Relaxed structures: amorphous Hf50Ba24Si18Zr8 oxynitride with 22% N

A learned potential made each cell by melting and quenching, and DFT then relaxed it at 0 K.

A cell of the glass, with its volume free (Ba10Hf20N14O49Si7Zr3), relaxed in r2SCAN+rVV10:
103
Lattice="11.5448 0 0 0 11.5448 0 0 0 11.5448" pbc="T T T"
N 0.357 11.175 0.036
Hf 2.86 2.925 0.35
Hf 4.069 11.04 0.454
N 4.372 6.208 0.931
O 5.884 0.069 1.068
N 5.882 3.789 1.502
O 11.392 4.892 1.538
O 8.825 10.001 1.472
O 1.143 8.637 1.566
O 10.419 1.392 1.678
Hf 2.956 7.786 1.697
Zr 0.954 0.68 1.824
N 3.109 1.143 1.791
Hf 6.05 1.792 2.017
Ba 6.421 8.968 2.021
O 3.731 9.657 1.979
O 2.271 3.793 2.216
Ba 8.841 4.202 2.186
Si 1.039 4.819 2.644
O 7.911 1.625 2.66
Hf 5.022 5.362 2.663
O 6.84 6.387 2.684
Zr 9.137 0.04 2.78
Ba 10.794 7.929 2.866
O 1.664 6.332 2.999
O 11.471 10.796 3.106
O 4.075 7.156 3.376
O 1.101 1.787 3.581
Hf 3.198 2.301 3.614
O 5.191 1.607 3.715
O 7.805 10.554 3.946
O 0.291 4.359 4.001
N 3.988 4.219 4.151
Si 7.101 6.746 4.276
O 10.08 0.662 4.614
N 8.715 7.033 4.62
Ba 4.215 10.353 4.599
Hf 11.065 2.592 4.658
O 9.304 3.453 4.68
O 6.386 8.17 4.72
Si 11.159 10.868 4.745
O 6.263 5.458 4.917
Hf 2.787 6.608 4.931
O 3.133 1.149 5.237
Hf 8.363 9.037 5.213
N 10.327 9.484 5.158
Si 4.955 4.515 5.497
Ba 7.458 1.818 5.621
O 2.822 8.391 5.598
O 0.718 11.304 5.841
O 1.289 5.891 6.112
Ba 10.162 5.558 6.305
O 4.061 5.673 6.287
N 0.213 2.611 6.521
O 5.673 3.483 6.463
O 5.681 11.207 6.529
Hf 1.874 1.321 6.701
O 8.063 9.191 7.17
O 2.827 2.978 7.487
Zr 2.055 4.821 7.625
Ba 6.227 6.452 7.708
O 9.102 3.49 7.799
Ba 10.463 10.349 7.932
Hf 6.673 10.437 7.922
O 2.39 0.18 8.23
O 8.154 0.394 8.152
Ba 2.862 8.959 8.184
Hf 10.907 2.871 8.376
Ba 4.991 2.289 8.744
O 8.754 6.105 8.747
O 3.104 6.196 8.675
O 5.622 8.891 8.751
N 0.48 4.48 8.871
O 11.408 1.046 9.181
O 0.622 9.1 9.161
O 6.381 4.474 9.354
Hf 8.333 4.079 9.588
O 6.258 11.45 9.683
Si 7.721 0.649 9.762
Hf 1.713 0.509 10.135
O 7.497 2.205 10.098
O 5.567 6.899 10.274
Si 5.981 8.506 10.327
N 10.071 3.2 10.477
Hf 9.038 6.974 10.487
Hf 3.3 6.032 10.649
O 4.205 4.036 10.667
O 2.603 10.315 10.724
N 8.911 11.436 10.725
O 3.553 1.251 10.751
N 7.642 8.71 10.77
O 10.899 6.445 10.873
Hf 0.024 4.599 10.957
O 10.151 8.89 11.108
Hf 0.761 9.145 11.125
Hf 10.515 1.296 11.169
O 2.405 7.713 11.17
Hf 5.987 5.047 11.307
N 8.066 5.413 11.345
O 5.043 9.306 11.337
O 1.958 4.813 11.399
Si 8.836 9.848 11.359
N 1.032 2.171 11.49

A cell of the glass, with its volume free (Ba9Hf20N14O48Si7Zr3), relaxed in r2SCAN+rVV10:
101
Lattice="11.4879 0 0 0 11.4879 0 0 0 11.4879" pbc="T T T"
Ba 8.691 2.206 0.161
Hf 4.749 7.025 0.332
Hf 5.554 11.336 0.321
O 5.593 1.751 0.539
N 6.768 7.08 0.458
Si 10.712 4.909 0.614
O 11.139 3.364 0.698
O 2.487 6.379 0.8
O 6.991 4.348 1.25
O 11.165 0.112 1.312
Zr 1.603 8.119 1.53
O 3.803 3.613 1.576
O 3.767 8.669 1.635
Ba 1.641 1.692 1.716
O 3.873 11.343 1.672
O 6.658 10.67 1.783
Hf 5.67 3.094 2.246
O 10.674 5.439 2.198
N 4.84 6.232 2.214
O 8.794 7.578 2.224
Hf 6.975 6.159 2.423
Hf 2.992 5.219 2.505
O 11.285 8.019 2.543
Ba 9.255 10.184 2.533
O 7.253 1.809 2.608
Si 3.534 10.049 2.58
Si 9.992 6.723 2.954
O 1.934 9.778 2.965
O 1.594 3.948 3.283
Hf 6.182 0.265 3.468
Ba 9.318 3.213 3.592
O 4.795 1.806 3.713
O 6.449 4.329 3.684
O 8.708 5.705 3.698
N 2.286 7.028 3.656
Hf 4.489 7.687 3.729
N 4.653 9.817 3.838
O 0.258 1.781 4.05
N 6.361 7.068 4.347
O 7.946 11.448 4.348
O 3.878 5.153 4.448
O 10.433 7.086 4.525
Hf 0.739 8.142 4.456
Si 1.074 3.097 4.555
O 11.359 3.957 5.306
Zr 8.291 7.106 5.274
O 2.368 2.603 5.44
Hf 5.753 5.071 5.447
O 5.698 0.147 5.517
O 8.542 9.054 5.523
O 3.06 0.025 5.738
Hf 4.225 1.743 5.726
O 3.702 8.004 5.742
Hf 2.784 6.088 5.859
O 0.257 9.518 5.89
Hf 4.259 9.972 5.975
O 5.58 3.194 6.104
Hf 7.503 10.596 6.135
O 0.884 6.966 6.166
Ba 0.711 0.517 6.341
N 7.326 5.781 6.634
Zr 11.149 5.291 6.831
O 4.398 5.694 6.896
O 1.778 4.686 7.003
N 9.756 6.932 7.196
N 5.968 9.767 7.283
O 8.373 0.243 7.46
Hf 11.162 8.459 7.538
O 9.407 4.409 7.61
Ba 7.476 2.658 7.686
O 4.73 1.276 7.841
Si 8.575 5.835 7.779
O 3.41 10.011 7.998
Ba 5.407 7.285 8.388
Si 1.515 4.248 8.609
N 1.075 2.626 8.653
Hf 5.164 11.042 8.66
O 0.241 5.363 8.788
O 1.269 8.093 8.756
N 10.16 9.595 8.831
O 7.935 6.236 9.223
Hf 8.901 11.037 9.333
Si 0.451 1.374 9.48
N 2.615 4.907 9.653
N 10.326 0.958 9.751
Hf 2.442 9.638 9.768
N 1.374 0.045 9.95
O 7.063 3.405 9.98
O 6.752 11.352 10.006
Ba 4.336 3.1 10.083
Hf 1.679 6.547 10.2
O 3.449 7.85 10.281
O 4.226 10.544 10.445
O 5.176 5.498 10.552
Hf 7.159 5.197 10.864
Ba 9.36 7.742 10.953
Hf 11.241 10.706 11.114
N 1.017 9.049 11.339
O 9.183 10.367 11.287
O 0.056 6.126 11.385
O 9.204 5.013 11.482

A cell of the glass, with its volume free (Ba9Hf20N14O48Si7Zr3), relaxed in r2SCAN+rVV10:
101
Lattice="11.4236 0 0 0 11.4236 0 0 0 11.4236" pbc="T T T"
O 5.22 6.349 0.034
O 7.338 9.981 0.016
Hf 1.319 9.755 0.125
N 4.712 11.26 0.07
O 1.974 6.346 0.376
O 7.23 1.556 0.52
Hf 0.44 2.024 0.868
Hf 3.64 7.253 0.903
Si 9.882 9.34 0.992
O 7.619 5.415 1.097
O 10.968 3.85 1.196
Hf 5.732 4.653 1.222
N 8.664 8.166 1.26
Zr 9.419 6.275 1.397
O 11.394 8.791 1.365
N 4.86 2.599 1.541
N 5.56 8.641 1.693
N 9.256 10.696 1.824
Hf 4.272 10.372 1.874
O 2.152 10.429 2.033
O 4.027 5.391 2.22
O 2.067 2.211 2.311
Hf 7.425 9.698 2.425
Hf 6.725 1.931 2.583
O 6.1 11.316 2.561
O 11.357 0.932 2.695
Si 3.658 2.335 2.691
O 3.325 7.833 2.786
O 8.715 2.11 2.856
O 6.516 3.99 3.087
O 10.412 6.34 3.063
O 3.764 0.772 3.322
Hf 1.652 0.358 3.508
Hf 9.513 0.5 3.593
Ba 1.042 7.878 3.627
Si 3.449 5.054 3.739
Hf 5.195 7.957 3.745
O 7.171 8.118 3.716
Ba 10.635 3.889 4.034
N 3.828 3.413 4.077
O 4.557 9.798 4.07
O 1.991 5.491 4.208
O 8.034 10.622 4.214
N 6.384 1.765 4.611
O 4.646 5.904 4.636
O 0.921 10.486 4.871
Ba 9.411 8.285 4.999
Zr 5.574 11.393 4.997
Hf 6.129 3.701 5.107
O 1.45 1.685 5.163
N 10.073 1.082 5.475
O 7.985 3.894 5.785
O 10.089 5.76 5.827
Hf 3.227 2.408 5.86
O 5.253 8.003 5.856
N 3.868 0.501 6.207
Si 4.917 6.482 6.237
Hf 0.226 0.408 6.346
O 7.942 7.489 6.642
O 6.102 5.458 6.674
O 5.124 2.858 6.813
Hf 8.421 5.629 6.802
Ba 3.228 9.302 6.91
O 6.358 11.23 6.89
Ba 0.98 5.758 7.013
O 0.956 8.336 6.98
Ba 8.221 1.648 7.166
O 3.64 6.43 7.184
O 2.507 3.477 7.338
O 10.738 10.29 7.636
Hf 4.909 0.864 7.993
Si 11.415 8.832 8.192
N 0.476 1.345 8.262
Ba 7.762 9.365 8.346
N 10.325 7.664 8.582
O 9.006 5.228 8.673
Ba 4.672 4.667 8.843
O 4.09 10.646 8.924
Hf 1.776 2.7 9.109
O 0.951 4.605 9.211
O 8.961 0.218 9.305
O 6.384 1.409 9.29
O 3.811 2.074 9.406
O 0.844 9.559 9.466
Hf 11.003 0.039 9.556
Si 9.526 6.601 9.566
O 8.024 7.219 9.977
O 5.569 8.84 9.987
Si 4.427 9.972 10.402
Ba 8.677 3.569 10.719
O 5.973 3.777 10.868
O 10.12 9.972 10.923
Hf 5.271 1.763 10.977
N 10.279 5.94 10.953
O 10.22 1.428 11.144
N 1.655 3.055 11.113
O 1.016 0.216 11.155
Hf 0.728 4.93 11.178
Hf 8.514 0.129 11.303
N 3.233 9.057 11.302
Zr 6.773 7.929 11.405

A cell of the glass, with its volume free (Ba10Hf20N14O49Si7Zr3), relaxed in r2SCAN+rVV10:
103
Lattice="11.5923 0 0 0 11.5923 0 0 0 11.5923" pbc="T T T"
Ba 7.776 2.352 0.058
Hf 6.991 10.066 0.085
O 2.31 0.895 0.165
Hf 7.789 5.874 0.25
O 1.846 7.287 0.31
O 8.945 10.651 0.308
Hf 0.435 1.769 0.432
Hf 5.017 4.515 0.356
O 6.219 0.243 0.45
O 4.502 2.588 0.542
O 5.39 6.683 0.495
O 10.723 7.908 0.883
O 10.177 1.865 1.244
O 3.299 4.942 1.444
O 0.112 11.364 1.374
O 6.825 4.659 1.583
O 0.803 5.28 1.622
O 8.242 7.355 1.725
Hf 3.31 1.325 1.825
Ba 4.091 8.543 1.867
Hf 9.608 11.549 1.924
Hf 0.644 7.206 2.041
O 6.523 9.688 1.975
O 1.598 2.618 2.108
Si 9.647 8.056 2.134
O 4.072 11.114 2.058
O 7.877 0.839 2.473
Hf 6.03 11.54 2.611
O 1.605 8.878 2.666
N 9.994 9.631 2.864
O 4.977 1.789 3.016
Hf 2.121 4.555 3.058
Zr 0.68 10.543 3.18
N 10.401 7.04 3.344
O 2.006 0.474 3.552
O 10.886 0.649 3.737
O 11.483 3.949 3.787
Ba 8.565 2.834 3.918
Hf 0.72 2.138 3.998
O 1.509 6.261 4.033
Ba 6.806 6.436 3.962
O 3.932 5.042 4.098
O 5.927 10.868 4.526
Zr 4.637 3.026 4.563
O 2.355 3.137 4.606
O 4.603 7.774 4.569
O 8.003 8.564 4.817
Hf 10 8.683 4.797
Hf 11.076 5.77 4.901
O 8.623 0.28 5.059
N 0.232 10.026 5.237
N 6.44 3.323 5.36
Zr 3.322 6.624 5.355
O 9.047 5.478 5.564
Ba 3.6 10.749 5.644
Hf 10.431 0.062 5.737
Hf 7.415 10.308 5.714
O 11.485 1.945 5.928
N 11.19 7.457 6.019
N 4.273 1.743 6.129
O 2.235 8.223 6.239
O 0.147 4.504 6.44
Si 0.671 8.726 6.412
N 9.462 9.884 6.641
O 9.297 3.201 6.651
Si 10.959 3.178 6.923
Hf 6.031 2.131 6.968
Si 8.675 4.722 6.986
O 3.799 5.751 7.144
O 7.035 0.334 7.194
O 6.604 9.161 7.206
Ba 2.586 3.332 7.529
O 7.184 5.132 7.489
N 10.585 0.222 7.863
N 0.429 9.23 8.038
Si 10.581 10.078 7.972
O 9.638 5.211 8.236
Ba 8.548 7.615 8.159
O 3.881 10.304 8.267
N 11.321 2.879 8.534
N 5.135 3.03 8.561
Hf 8.374 11.506 8.635
Hf 5.505 4.971 8.74
Hf 5.47 9.441 8.807
Ba 2.505 7.527 8.862
Si 10.628 1.418 9.102
O 5.308 7.249 9.172
O 9.585 9.817 9.272
N 8.975 1.561 9.518
O 6.798 10.759 9.639
Hf 10.823 4.564 9.804
O 0.695 5.857 9.795
Ba 4.38 0.824 10.183
O 11.545 0.837 10.319
O 3.629 5.053 10.339
N 6.513 4.891 10.493
O 7.409 7.695 10.732
Si 5.734 7.572 10.769
N 5.154 9.142 10.924
Ba 0.071 9.772 10.945
O 0.613 3.601 11.108
O 9.424 4.957 11.194
Hf 1.889 5.292 11.439

A cell of the glass, with its volume free (Ba9Hf19N14O48Si7Zr4), relaxed in r2SCAN+rVV10:
101
Lattice="11.4745 0 0 0 11.4745 0 0 0 11.4745" pbc="T T T"
O 8.302 10.203 0.082
Si 5.118 2.695 0.236
N 9.27 1.405 0.404
O 6.298 7.871 0.376
O 6.295 1.539 0.538
O 11.078 6.234 0.521
O 0.782 0.378 0.786
Ba 2.274 4.971 0.758
O 0.269 3.257 0.976
O 2.853 8.151 1.05
O 7.533 5.287 1.414
O 4.274 3.236 1.479
Hf 10.854 1.533 1.717
Ba 3.241 10.852 1.745
Hf 10.374 4.624 1.78
O 5.221 6.018 1.938
Ba 11.356 8.321 2.282
Ba 7.542 9.881 2.479
O 9.68 2.996 2.749
Si 6.741 5.905 2.725
Hf 4.045 7.514 2.786
O 10.272 11.186 2.78
O 9.792 6.099 3.007
O 2.148 6.723 3.084
O 7.233 7.416 3.126
Ba 7.098 2.44 3.236
O 0.538 4.733 3.192
N 4.803 9.313 3.248
O 0.489 1.377 3.637
O 1.224 10.241 3.612
Ba 2.85 2.503 3.652
Si -0.001 11.286 3.922
N 6.989 4.985 4.111
Si 1.413 5.738 4.148
O 9.532 8.625 4.154
O 5.002 1.489 4.311
Zr 8.788 6.766 4.557
N 4.592 6.962 4.7
O 2.392 4.689 4.925
Hf 5.632 8.774 5.037
O 7.266 10.045 5.081
Ba 10.57 3.261 5.218
O 0.628 6.717 5.196
N 10.852 11.045 5.486
Zr 5.772 5.602 5.658
Hf 9.069 9.741 5.828
O 7.105 7.288 5.903
O 9.569 5.553 6.001
O 7.381 1.8 6.073
Ba 1.946 9.226 6.062
Hf 5.239 1.913 6.239
N 4.898 3.868 6.4
O 4.518 9.548 6.467
N 2.991 2.007 6.691
Hf 2.769 4.092 6.862
Hf 11.159 6.402 7.036
N 9.565 8.099 7.019
Si 10.756 0.127 7.095
O 0.767 4.635 7.217
O 10.428 1.722 7.341
O 3.595 5.874 7.616
N 9.257 10.902 7.589
O 6.65 5.373 7.687
Hf 8.259 1.426 7.84
Zr 7.917 6.985 7.872
O 0.55 7.991 7.909
O 0.441 10.841 8.018
N 5.795 2.022 8.373
Hf 4.945 9.456 8.427
N 6.766 8.502 8.463
Hf 5.404 4.077 8.626
O 4.313 11.381 8.604
Hf 3.203 1.604 8.678
Zr 10.532 9.223 8.668
O 10.154 5.822 8.787
O 8.675 3.085 8.935
O 3.366 3.631 8.879
Si 3.481 6.52 9.087
N 3.563 8.201 9.058
Ba 11.297 3.379 9.362
O 1.431 1.432 9.52
N 7.809 0.741 9.791
Hf 5.774 0.629 10.001
O 4.714 5.83 9.969
O 9.3 8.209 9.99
O 2.16 6.322 10.062
O 7.636 6.383 10.138
O 10.295 11.052 10.109
O 5.769 10.135 10.312
O 0.404 9.096 10.419
Hf 0.859 11.222 10.414
Hf 7.297 8.778 10.453
Hf 9.653 6.242 10.587
O 4.148 1.739 10.745
Hf 2.25 8.418 10.65
O 2.655 10.393 10.739
Hf 8.058 2.787 10.801
N 6.111 3.771 10.775
Si 8.952 0.074 10.882
O 9.376 4.312 11.312
Hf 6.168 5.886 11.432
